Relaxed structures: Fddd RuGa2(001) on F-43m AlAs(111)A

3 cells of RuGa2(001) on 4 of AlAs(111)A, with [310] along [10-1]; the film is strained by −1.8% and −1.8% in the plane and +1.5% along its normal. The learned potential PET-MAD placed the film on the substrate, for up to three pairs of terminations. DFT then relaxed up to 6 Å on each side of the interface, with the rest of the substrate held and the rest of the film rigid, and the same atoms of each slab alone.

The interface (28 Al, 28 As, 66 Ga and 33 Ru atoms), relaxed in r2SCAN+rVV10:
155
Lattice="8.0146 0 0 4.0073 6.9409 0 0 0 60.48" pbc="T T F"
Al 8.012 4.636 7.588
As 4.006 2.316 8.352
As 8.014 2.434 8.585
As 6.104 5.73 8.588
As 9.919 5.732 8.586
Al 8.009 0.007 9.089
Al 4.006 0.179 9.474
Al 2.153 3.388 9.471
Al 5.858 3.384 9.471
As 0 0 11.666
As 4.008 0.005 11.899
As 2.009 3.467 11.897
As 6.006 3.466 11.897
Al 2.004 1.157 12.646
Al 6.011 1.157 12.646
Al 4.007 4.627 12.646
Al 8.015 4.627 12.646
As 2.004 1.157 15.1
As 6.011 1.157 15.1
As 4.007 4.627 15.1
As 8.015 4.627 15.1
Al 4.007 2.314 15.918
Al 8.015 2.314 15.918
Al 6.011 5.784 15.918
Al 10.018 5.784 15.918
As 4.007 2.314 18.372
As 8.015 2.314 18.372
As 6.011 5.784 18.372
As 10.018 5.784 18.372
Al 0 0 19.19
Al 4.007 0 19.19
Al 2.004 3.47 19.19
Al 6.011 3.47 19.19
As 0 0 21.644
As 4.007 0 21.644
As 2.004 3.47 21.644
As 6.011 3.47 21.644
Al 2.004 1.157 22.462
Al 6.011 1.157 22.462
Al 4.007 4.627 22.462
Al 8.015 4.627 22.462
As 1.991 1.075 24.901
As 6.094 1.201 24.902
As 3.952 4.697 24.899
As 8.028 4.62 24.973
Al 4.008 2.329 25.427
Al 8.111 2.307 25.846
Al 5.986 5.712 25.825
Al 9.982 5.874 25.82
As 3.988 2.303 27.781
As 10.325 5.895 28.313
As 5.832 5.958 28.327
As 7.948 2.055 28.364
Al 9.969 3.439 28.584
Al 5.947 3.537 28.614
Al 8.113 6.913 28.572
Ga 3.951 2.387 30.64
Ga 2.662 0.089 30.829
Ga 8.029 0.066 30.8
Ga 6.591 2.293 30.844
Ru 9.3 2.392 30.822
Ga 2.721 4.672 30.835
Ru 5.354 4.69 30.838
Ru 9.341 6.923 30.818
Ga 7.992 4.68 30.85
Ga 1.982 1.225 33.029
Ga 4.648 1.212 32.975
Ru 7.322 1.21 33.029
Ru 3.333 3.5 33.018
Ga 8.655 3.499 33.033
Ga 6.004 3.555 33.031
Ga 4.654 5.832 33.041
Ru 7.331 5.849 33.04
Ga 10.004 5.841 33.032
Ru 3.326 1.213 35.216
Ga 5.986 1.222 35.208
Ga 8.655 1.2 35.223
Ga 4.65 3.511 35.219
Ru 7.33 3.525 35.22
Ga 10.013 3.535 35.219
Ga 8.66 5.828 35.224
Ru 11.333 5.835 35.219
Ga 6.003 5.854 35.226
Ga 6.653 0.041 37.41
Ru 1.318 0.055 37.408
Ga 3.998 0.067 37.409
Ga 2.645 2.354 37.41
Ru 5.325 2.369 37.408
Ga 8.005 2.381 37.409
Ga 3.998 4.694 37.409
Ga 6.653 4.668 37.41
Ru 9.332 4.682 37.408
Ga 2.644 0.042 39.606
Ru 5.325 0.053 39.609
Ga 8.005 0.066 39.608
Ga 3.998 2.38 39.608
Ga 6.652 2.355 39.606
Ru 9.333 2.367 39.609
Ru 5.325 4.681 39.609
Ga 8.005 4.694 39.608
Ga 10.659 4.669 39.606
Ga 1.994 1.224 41.807
Ga 4.649 1.198 41.808
Ru 7.329 1.212 41.807
Ru 3.321 3.525 41.807
Ga 6.002 3.537 41.807
Ga 8.656 3.511 41.808
Ga 4.649 5.825 41.808
Ru 7.329 5.839 41.807
Ga 10.009 5.851 41.807
Ru 3.322 1.21 44.007
Ga 6.002 1.223 44.007
Ga 8.655 1.199 44.005
Ga 4.648 3.512 44.005
Ru 7.329 3.524 44.007
Ga 10.009 3.537 44.007
Ga 8.655 5.826 44.005
Ru 11.336 5.838 44.007
Ga 6.002 5.85 44.007
Ga 6.653 0.041 46.206
Ru 1.318 0.055 46.205
Ga 3.998 0.067 46.206
Ga 2.645 2.354 46.206
Ru 5.325 2.369 46.205
Ga 8.005 2.381 46.206
Ga 3.998 4.694 46.206
Ga 6.653 4.668 46.206
Ru 9.332 4.682 46.205
Ga 2.642 0.05 48.4
Ru 5.325 0.054 48.363
Ga 8.009 0.061 48.4
Ga 4.002 2.375 48.4
Ga 6.649 2.364 48.4
Ru 9.333 2.368 48.363
Ru 5.325 4.681 48.363
Ga 8.009 4.688 48.4
Ga 10.656 4.677 48.4
Ru 7.326 1.209 50.528
Ru 3.319 3.523 50.528
Ru 7.326 5.837 50.528
Ga 1.966 1.226 50.615
Ga 4.67 1.196 50.615
Ga 5.974 3.539 50.615
Ga 8.677 3.509 50.615
Ga 4.67 5.823 50.615
Ga 9.981 5.853 50.615
Ru 3.319 1.21 52.684
Ru 7.327 3.523 52.684
Ru 11.334 5.837 52.684
Ga 6.025 1.208 52.925
Ga 8.627 1.209 52.931
Ga 4.62 3.523 52.931
Ga 10.033 3.521 52.925
Ga 6.025 5.835 52.925
Ga 8.627 5.836 52.931

The slab of F-43m AlAs(111)A alone (28 Al and 28 As atoms), relaxed in r2SCAN+rVV10:
56
Lattice="8.0146 0 0 4.0073 6.9409 0 0 0 34.56" pbc="T T F"
Al 8.012 4.636 6.937
As 4.006 2.316 7.701
As 8.014 2.434 7.934
As 6.104 5.73 7.937
As 9.919 5.732 7.935
Al 8.009 0.007 8.438
Al 4.006 0.179 8.823
Al 2.153 3.388 8.819
Al 5.858 3.384 8.82
As 0 0 11.015
As 4.008 0.005 11.248
As 2.009 3.467 11.245
As 6.006 3.466 11.246
Al 2.004 1.157 11.995
Al 6.011 1.157 11.995
Al 4.007 4.627 11.995
Al 8.015 4.627 11.995
As 2.004 1.157 14.449
As 6.011 1.157 14.449
As 4.007 4.627 14.449
As 8.015 4.627 14.449
Al 4.007 2.314 15.267
Al 8.015 2.314 15.267
Al 6.011 5.784 15.267
Al 10.018 5.784 15.267
As 4.007 2.314 17.721
As 8.015 2.314 17.721
As 6.011 5.784 17.721
As 10.018 5.784 17.721
Al 0 0 18.539
Al 4.007 0 18.539
Al 2.004 3.47 18.539
Al 6.011 3.47 18.539
As 0 0 20.993
As 4.007 0 20.993
As 2.004 3.47 20.993
As 6.011 3.47 20.993
Al 2.004 1.157 21.811
Al 6.011 1.157 21.811
Al 4.007 4.627 21.811
Al 8.015 4.627 21.811
As 1.995 1.149 24.261
As 6.023 1.15 24.262
As 4.01 4.636 24.262
As 8.018 4.627 24.269
Al 4.01 2.312 25.037
Al 8.018 2.306 25.138
Al 6.008 5.786 25.139
Al 10.03 5.787 25.143
As 8.015 2.05 27.612
As 4.008 2.308 27.552
Al 6.165 3.554 27.633
Al 9.872 3.563 27.633
As 5.788 5.907 27.613
As 10.274 5.926 27.618
Al 8.027 6.758 27.634

The strained slab of Fddd RuGa2(001) alone (66 Ga and 33 Ru atoms), relaxed in r2SCAN+rVV10:
99
Lattice="8.0146 0 0 4.0073 6.9409 0 0 0 35.84" pbc="T T F"
Ga 2.668 0.039 6.85
Ga 6.676 2.352 6.85
Ga 10.683 4.666 6.85
Ga 7.993 0.073 6.85
Ga 3.986 2.387 6.85
Ga 7.993 4.701 6.85
Ru 5.331 0.056 7.027
Ru 9.338 2.37 7.027
Ru 5.331 4.684 7.027
Ga 2.012 1.201 9.122
Ga 4.643 1.225 9.122
Ga 6.019 3.514 9.122
Ga 8.65 3.539 9.122
Ga 10.026 5.828 9.122
Ga 4.643 5.852 9.122
Ru 7.335 1.213 9.154
Ru 3.327 3.526 9.154
Ru 7.335 5.84 9.154
Ru 3.327 1.213 11.334
Ga 6.004 1.222 11.327
Ga 8.665 1.204 11.327
Ga 4.658 3.518 11.327
Ru 7.335 3.527 11.334
Ga 10.012 3.536 11.327
Ga 6.004 5.85 11.327
Ga 8.665 5.831 11.327
Ru 11.342 5.84 11.334
Ga 6.658 0.043 13.521
Ru 1.323 0.057 13.52
Ga 4.004 0.069 13.521
Ga 2.651 2.357 13.521
Ru 5.331 2.371 13.52
Ga 8.011 2.383 13.521
Ga 4.004 4.696 13.521
Ga 6.658 4.67 13.521
Ru 9.338 4.684 13.52
Ga 2.65 0.044 15.718
Ru 5.331 0.055 15.72
Ga 8.011 0.068 15.72
Ga 4.004 2.382 15.72
Ga 6.657 2.357 15.718
Ru 9.338 2.369 15.72
Ru 5.331 4.683 15.72
Ga 8.011 4.696 15.72
Ga 10.665 4.671 15.718
Ga 2 1.226 17.919
Ga 4.655 1.2 17.92
Ru 7.334 1.214 17.918
Ru 3.327 3.527 17.918
Ga 6.007 3.539 17.919
Ga 8.662 3.513 17.92
Ga 4.655 5.827 17.92
Ru 7.334 5.841 17.918
Ga 10.015 5.853 17.919
Ru 3.327 1.212 20.119
Ga 6.008 1.225 20.118
Ga 8.661 1.201 20.116
Ga 4.654 3.514 20.116
Ru 7.335 3.526 20.119
Ga 10.015 3.539 20.118
Ga 8.661 5.828 20.116
Ru 11.342 5.84 20.119
Ga 6.008 5.852 20.118
Ga 6.658 0.043 22.318
Ru 1.323 0.057 22.317
Ga 4.004 0.069 22.317
Ga 2.651 2.357 22.318
Ru 5.331 2.371 22.317
Ga 8.011 2.383 22.317
Ga 4.004 4.696 22.317
Ga 6.658 4.67 22.318
Ru 9.338 4.684 22.317
Ga 2.647 0.052 24.511
Ru 5.331 0.056 24.474
Ga 8.015 0.063 24.512
Ga 4.008 2.377 24.512
Ga 6.655 2.366 24.511
Ru 9.338 2.37 24.474
Ru 5.331 4.683 24.474
Ga 8.015 4.69 24.512
Ga 10.662 4.679 24.511
Ru 7.332 1.211 26.639
Ru 3.325 3.525 26.639
Ru 7.332 5.838 26.639
Ga 1.972 1.228 26.726
Ga 4.675 1.198 26.726
Ga 5.979 3.541 26.726
Ga 8.683 3.511 26.726
Ga 4.675 5.825 26.726
Ga 9.987 5.855 26.726
Ru 3.325 1.212 28.795
Ru 7.332 3.525 28.795
Ru 11.339 5.839 28.795
Ga 6.031 1.21 29.037
Ga 8.632 1.211 29.043
Ga 4.625 3.525 29.043
Ga 10.038 3.523 29.037
Ga 6.031 5.837 29.037
Ga 8.632 5.838 29.043

The interface (28 Al, 28 As, 66 Ga and 33 Ru atoms), relaxed in r2SCAN+rVV10:
155
Lattice="8.0146 0 0 4.0073 6.9409 0 0 0 60.48" pbc="T T F"
As 4.052 2.343 7.465
As 7.966 2.342 7.466
As 6.01 5.733 7.465
Al 0.438 0.255 8.543
Al 3.571 0.254 8.543
Al 2.001 2.975 8.54
Al 6.008 3.475 8.514
As 10.016 3.497 10.945
As 8.032 6.933 10.949
As 12.004 6.933 10.949
As 6.01 3.473 10.976
Al 2.002 1.162 11.77
Al 6.01 1.178 11.764
Al 4.021 4.622 11.765
Al 7.997 4.621 11.765
As 2.004 1.157 14.227
As 6.011 1.157 14.227
As 4.007 4.627 14.227
As 8.015 4.627 14.227
Al 4.007 2.314 15.045
Al 8.015 2.314 15.045
Al 6.011 5.784 15.045
Al 10.018 5.784 15.045
As 4.007 2.314 17.499
As 8.015 2.314 17.499
As 6.011 5.784 17.499
As 10.018 5.784 17.499
Al 0 0 18.317
Al 4.007 0 18.317
Al 2.004 3.47 18.317
Al 6.011 3.47 18.317
As 0 0 20.771
As 4.007 0 20.771
As 2.004 3.47 20.771
As 6.011 3.47 20.771
Al 2.004 1.157 21.589
Al 6.011 1.157 21.589
Al 4.007 4.627 21.589
Al 8.015 4.627 21.589
As 2.004 1.157 24.043
As 6.011 1.157 24.043
As 4.007 4.627 24.043
As 8.015 4.627 24.043
Al 8.028 2.336 24.829
Al 6.024 5.754 24.845
Al 4.009 2.314 24.922
Al 9.996 5.78 24.861
As 8.261 2.489 27.255
As 6.037 5.437 27.278
As 9.903 5.859 27.33
Al 0.029 0.014 27.425
As 4.034 2.257 27.4
Al 7.772 6.906 28.332
Al 6.172 2.956 28.484
Al 2.405 3.766 28.538
As 1.268 0.51 29.406
Ga 9.33 6.925 30.745
Ga 5.344 4.63 30.813
Ga 4.144 2.262 30.902
Ga 9.344 2.373 30.933
Ga 8.09 4.53 30.857
Ru 6.702 2.304 30.961
Ru 2.729 4.403 31.007
Ga 11.706 6.672 30.992
Ru 6.906 6.816 30.993
Ga 2.065 1.029 33.124
Ga 6.05 3.387 33.129
Ru 4.749 5.687 33.141
Ga 10.057 5.677 33.122
Ru 4.758 1.044 33.17
Ga 7.428 1.093 33.154
Ga 3.406 3.344 33.182
Ru 8.743 3.345 33.188
Ga 7.444 5.666 33.172
Ga 6.079 1.022 35.346
Ga 3.413 1.056 35.338
Ga 7.409 3.363 35.35
Ga 3.415 5.677 35.337
Ru 0.739 1.033 35.356
Ga 2.061 3.342 35.361
Ru 4.75 3.361 35.357
Ga 6.073 5.661 35.35
Ru 8.76 5.667 35.36
Ru 2.743 2.198 37.542
Ga 5.424 2.21 37.543
Ga 8.078 2.184 37.544
Ga 4.071 4.498 37.544
Ru 6.751 4.512 37.542
Ga 9.431 4.524 37.543
Ga 5.424 6.838 37.543
Ga 8.078 6.811 37.544
Ru 10.758 6.825 37.542
Ga 1.417 2.209 39.742
Ga 4.07 2.185 39.74
Ru 6.751 2.197 39.743
Ru 2.744 4.51 39.743
Ga 5.424 4.523 39.742
Ga 8.078 4.499 39.74
Ga 4.07 6.812 39.74
Ru 6.751 6.824 39.743
Ga 9.431 6.837 39.742
Ga 2.068 1.027 41.942
Ru 4.747 1.042 41.941
Ga 7.427 1.054 41.941
Ga 6.075 3.341 41.942
Ga 3.42 3.367 41.941
Ru 8.755 3.355 41.941
Ru 4.747 5.669 41.941
Ga 7.427 5.681 41.941
Ga 10.082 5.654 41.942
Ru 0.74 1.04 44.141
Ga 6.074 1.028 44.139
Ga 3.42 1.053 44.141
Ga 2.067 3.342 44.139
Ru 4.747 3.353 44.141
Ga 7.428 3.366 44.141
Ga 3.42 5.68 44.141
Ga 6.074 5.655 44.139
Ru 8.755 5.667 44.141
Ru 2.743 2.198 46.339
Ga 5.424 2.21 46.34
Ga 8.078 2.184 46.341
Ga 4.071 4.498 46.341
Ru 6.751 4.512 46.339
Ga 9.431 4.524 46.34
Ga 5.424 6.838 46.34
Ga 8.078 6.811 46.341
Ru 10.758 6.825 46.339
Ga 1.42 2.204 48.534
Ga 4.067 2.193 48.534
Ru 6.751 2.197 48.497
Ru 2.744 4.511 48.497
Ga 5.428 4.518 48.534
Ga 8.075 4.507 48.534
Ga 4.067 6.821 48.534
Ru 6.751 6.824 48.497
Ga 9.435 6.832 48.534
Ga 2.088 1.025 50.749
Ru 4.745 1.039 50.662
Ga 7.4 1.055 50.749
Ga 6.096 3.339 50.749
Ga 3.392 3.369 50.749
Ru 8.752 3.353 50.662
Ru 4.745 5.666 50.662
Ga 7.4 5.682 50.749
Ga 10.103 5.653 50.749
Ru 0.738 1.039 52.818
Ru 4.745 3.353 52.818
Ru 8.752 5.666 52.818
Ga 3.444 1.037 53.059
Ga 6.045 1.039 53.066
Ga 2.038 3.352 53.066
Ga 7.451 3.351 53.059
Ga 3.444 5.665 53.059
Ga 6.045 5.666 53.066
